Relaxed structures: Fm-3m Ir(100) on Imma Zn2SnO4(001) [spinel (100)]

5 cells of Ir(100) on 1 of Zn2SnO4(001), with [031] along [100]; the film is strained by +2.9% and −1.2% in the plane and −0.5% along its normal. The learned potential PET-MAD placed the film on the substrate, for up to three pairs of terminations. DFT then relaxed up to 6 Å on each side of the interface, with the rest of the substrate held and the rest of the film rigid, and the same atoms of each slab alone.

The interface (Ir35O48Sn12Zn24), relaxed in r2SCAN+rVV10:
119
Lattice="5.9844 0 0 0 6.236 0 0 0 51.2" pbc="T T F"
O 1.336 4.676 6.73
O 4.644 4.676 6.727
O 1.316 1.557 6.793
O 4.663 1.557 6.792
Sn 5.982 3.121 6.939
Sn 5.983 6.23 6.939
Zn 2.992 4.674 7.907
O 5.979 0.104 8.945
Zn 1.52 1.557 8.938
Zn 4.455 1.558 8.934
O 5.981 3.012 8.946
O 2.989 0.082 9.06
O 2.988 3.032 9.061
Zn -0.001 4.676 9.972
O 1.601 1.558 11.106
O 4.383 1.558 11.107
Sn 2.993 3.117 11.111
Sn 2.992 6.235 11.111
O 1.602 4.675 11.152
O 4.38 4.677 11.152
Zn 0 1.559 12.335
O 2.992 3.224 13.151
O 2.992 6.13 13.151
Zn 1.496 4.677 13.278
Zn 4.488 4.677 13.278
O 0 3.224 13.405
O 0 6.13 13.405
Zn 2.992 1.559 14.221
Sn 0 0 15.443
O 1.399 1.559 15.449
O 4.585 1.559 15.449
Sn 0 3.118 15.443
O 1.399 4.677 15.437
O 4.585 4.677 15.437
Zn 2.992 4.677 16.665
O 0 0.106 17.481
O 0 3.013 17.481
Zn 1.496 1.559 17.608
Zn 4.488 1.559 17.608
O 2.992 0.106 17.735
O 2.992 3.013 17.735
Zn 0 4.677 18.551
Sn 2.992 0 19.773
O 1.593 1.559 19.767
O 4.391 1.559 19.767
Sn 2.992 3.118 19.773
O 1.593 4.677 19.779
O 4.391 4.677 19.779
Zn 0 1.559 20.995
O 2.992 3.224 21.811
O 2.992 6.13 21.811
Zn 1.496 4.677 21.938
Zn 4.488 4.677 21.938
O 0 3.224 22.064
O 0 6.13 22.064
Zn 2.992 1.559 22.881
Sn 0 0 24.103
O 1.399 1.559 24.108
O 4.585 1.559 24.108
Sn 0 3.118 24.103
O 1.399 4.677 24.097
O 4.585 4.677 24.097
Zn 2.992 4.677 25.324
O 0 0.109 26.136
O 0 3.009 26.136
Zn 1.48 1.557 26.277
Zn 4.506 1.56 26.277
O 2.995 0.122 26.372
O 2.992 2.996 26.372
Zn 0.001 4.677 27.213
Sn 2.986 3.14 28.389
O 1.578 4.679 28.42
O 4.409 4.674 28.419
Sn 2.999 6.213 28.389
O 1.586 1.558 28.488
O 4.399 1.558 28.487
Zn 0 1.557 29.835
O 3.037 3.288 30.388
O 2.95 6.067 30.388
Zn 4.522 4.602 30.759
Zn 1.468 4.75 30.766
O 0.123 3.237 30.971
O 5.865 6.112 30.971
Zn 2.992 1.56 31.193
Ir 0.584 3.367 33.054
Ir 5.407 5.975 33.055
Ir 2.996 4.671 33.204
Ir 1.805 0.93 33.293
Ir 4.186 2.175 33.293
Ir 3.634 0.269 35.002
Ir 0.003 1.553 35.038
Ir 2.357 2.836 35.002
Ir 4.821 4.083 34.989
Ir 1.171 5.258 34.989
Ir 1.808 0.923 36.926
Ir 4.184 2.181 36.926
Ir 0.595 3.418 36.939
Ir 2.996 4.67 36.915
Ir 5.396 5.922 36.939
Ir 3.594 0.305 38.835
Ir 0.003 1.552 38.835
Ir 2.397 2.799 38.835
Ir 4.791 4.046 38.835
Ir 1.2 5.294 38.835
Ir 1.799 0.929 40.756
Ir 4.193 2.176 40.756
Ir 0.602 3.423 40.756
Ir 2.996 4.67 40.756
Ir 5.39 5.918 40.756
Ir 3.597 0.303 42.675
Ir 0.006 1.55 42.675
Ir 2.4 2.797 42.675
Ir 4.794 4.044 42.675
Ir 1.203 5.291 42.675
Ir 1.805 0.926 44.483
Ir 4.199 2.173 44.483
Ir 0.608 3.42 44.483
Ir 3.002 4.668 44.483
Ir 5.396 5.915 44.483

The strained slab of Fm-3m Ir(100) alone (Ir35), relaxed in r2SCAN+rVV10:
35
Lattice="5.9844 0 0 0 6.236 0 0 0 25.6" pbc="T T F"
Ir 1.798 0.924 7.17
Ir 4.192 2.172 7.17
Ir 0.602 3.419 7.17
Ir 2.995 4.666 7.17
Ir 5.389 5.913 7.17
Ir 3.594 0.301 8.97
Ir 0.004 1.548 8.97
Ir 2.397 2.795 8.97
Ir 4.791 4.042 8.97
Ir 1.2 5.29 8.97
Ir 1.799 0.924 10.893
Ir 4.193 2.172 10.893
Ir 0.602 3.419 10.893
Ir 2.996 4.666 10.893
Ir 5.389 5.913 10.893
Ir 3.593 0.301 12.799
Ir 0.003 1.548 12.799
Ir 2.397 2.795 12.799
Ir 4.79 4.043 12.799
Ir 1.2 5.29 12.799
Ir 1.799 0.925 14.72
Ir 4.192 2.172 14.72
Ir 0.602 3.419 14.72
Ir 2.995 4.666 14.72
Ir 5.389 5.914 14.72
Ir 3.596 0.299 16.638
Ir 0.006 1.546 16.638
Ir 2.4 2.793 16.638
Ir 4.793 4.04 16.638
Ir 1.203 5.287 16.638
Ir 1.804 0.922 18.447
Ir 4.198 2.169 18.447
Ir 0.608 3.416 18.447
Ir 3.001 4.664 18.447
Ir 5.395 5.911 18.447

The interface (Ir35O48Sn12Zn24), relaxed in r2SCAN+rVV10:
119
Lattice="5.9844 0 0 0 6.236 0 0 0 51.2" pbc="T T F"
Zn 2.978 4.676 6.701
O 5.98 0.123 6.95
O 5.983 2.992 6.951
O 2.989 0.202 7.14
Zn 1.309 1.557 7.093
Zn 4.669 1.558 7.086
O 2.989 2.913 7.138
Zn 5.981 4.676 7.816
Sn 2.992 0.018 9.25
Sn 2.992 3.098 9.249
O 1.63 4.675 9.176
O 4.353 4.677 9.179
O 1.607 1.558 9.252
O 4.376 1.558 9.253
Zn 0.001 1.558 10.45
O 2.992 3.232 11.282
O 2.992 6.123 11.282
Zn 1.496 4.677 11.377
Zn 4.488 4.677 11.377
O 0 3.224 11.503
O 0 6.13 11.503
Zn 2.992 1.559 12.319
Sn 0 0 13.541
O 1.399 1.559 13.547
O 4.585 1.559 13.547
Sn 0 3.118 13.541
O 1.399 4.677 13.536
O 4.585 4.677 13.536
Zn 2.992 4.677 14.763
O 0 0.106 15.579
O 0 3.013 15.579
Zn 1.496 1.559 15.706
Zn 4.488 1.559 15.706
O 2.992 0.106 15.833
O 2.992 3.013 15.833
Zn 0 4.677 16.649
Sn 2.992 0 17.871
O 1.593 1.559 17.865
O 4.391 1.559 17.865
Sn 2.992 3.118 17.871
O 1.593 4.677 17.877
O 4.391 4.677 17.877
Zn 0 1.559 19.093
O 2.992 3.224 19.909
O 2.992 6.13 19.909
Zn 1.496 4.677 20.036
Zn 4.488 4.677 20.036
O 0 3.224 20.163
O 0 6.13 20.163
Zn 2.992 1.559 20.979
Sn 0 0 22.201
O 1.399 1.559 22.207
O 4.585 1.559 22.207
Sn 0 3.118 22.201
O 1.399 4.677 22.195
O 4.585 4.677 22.195
Zn 2.992 4.677 23.423
O 0 0.106 24.239
O 0 3.013 24.239
Zn 1.496 1.559 24.366
Zn 4.488 1.559 24.366
O 2.992 0.106 24.493
O 2.992 3.013 24.493
Zn 0 4.677 25.309
O 1.594 1.565 26.53
O 4.39 1.556 26.533
Sn 3 3.123 26.522
O 1.596 4.671 26.512
O 4.395 4.684 26.535
Sn 2.982 6.233 26.521
Zn 5.975 1.564 27.776
O 2.992 3.251 28.547
O 2.986 6.105 28.544
Zn 1.512 4.644 28.695
Zn 4.487 4.717 28.706
O 0.012 3.264 28.827
O 0.095 6.098 28.823
Zn 2.932 1.559 29.562
O 4.616 1.511 30.498
Sn 0.013 0.04 30.849
O 1.515 1.606 30.939
Sn 5.846 3.081 30.854
O 4.517 4.784 30.908
O 1.318 4.581 31.011
Ir 2.52 1.561 33.097
Ir 1.381 4.122 33.124
Ir 3.832 5.262 33.093
Ir 4.983 2.785 33.31
Ir 0.169 0.33 33.397
Ir 4.278 0.921 35.005
Ir 0.817 2.253 35.038
Ir 3.139 3.442 35.008
Ir 2.031 5.888 35.016
Ir 5.562 4.66 35.05
Ir 0.179 0.319 36.932
Ir 2.565 1.565 36.947
Ir 4.958 2.79 36.934
Ir 1.37 4.072 36.962
Ir 3.774 5.292 36.955
Ir 4.365 0.937 38.854
Ir 0.774 2.184 38.854
Ir 3.168 3.431 38.854
Ir 5.562 4.678 38.854
Ir 1.971 5.926 38.854
Ir 0.177 0.314 40.775
Ir 2.57 1.561 40.775
Ir 4.964 2.808 40.775
Ir 1.373 4.055 40.775
Ir 3.767 5.302 40.775
Ir 4.368 0.935 42.694
Ir 0.777 2.182 42.694
Ir 3.171 3.429 42.694
Ir 5.565 4.676 42.694
Ir 1.974 5.923 42.694
Ir 0.182 0.311 44.502
Ir 2.576 1.558 44.502
Ir 4.97 2.805 44.502
Ir 1.379 4.052 44.502
Ir 3.773 5.3 44.502
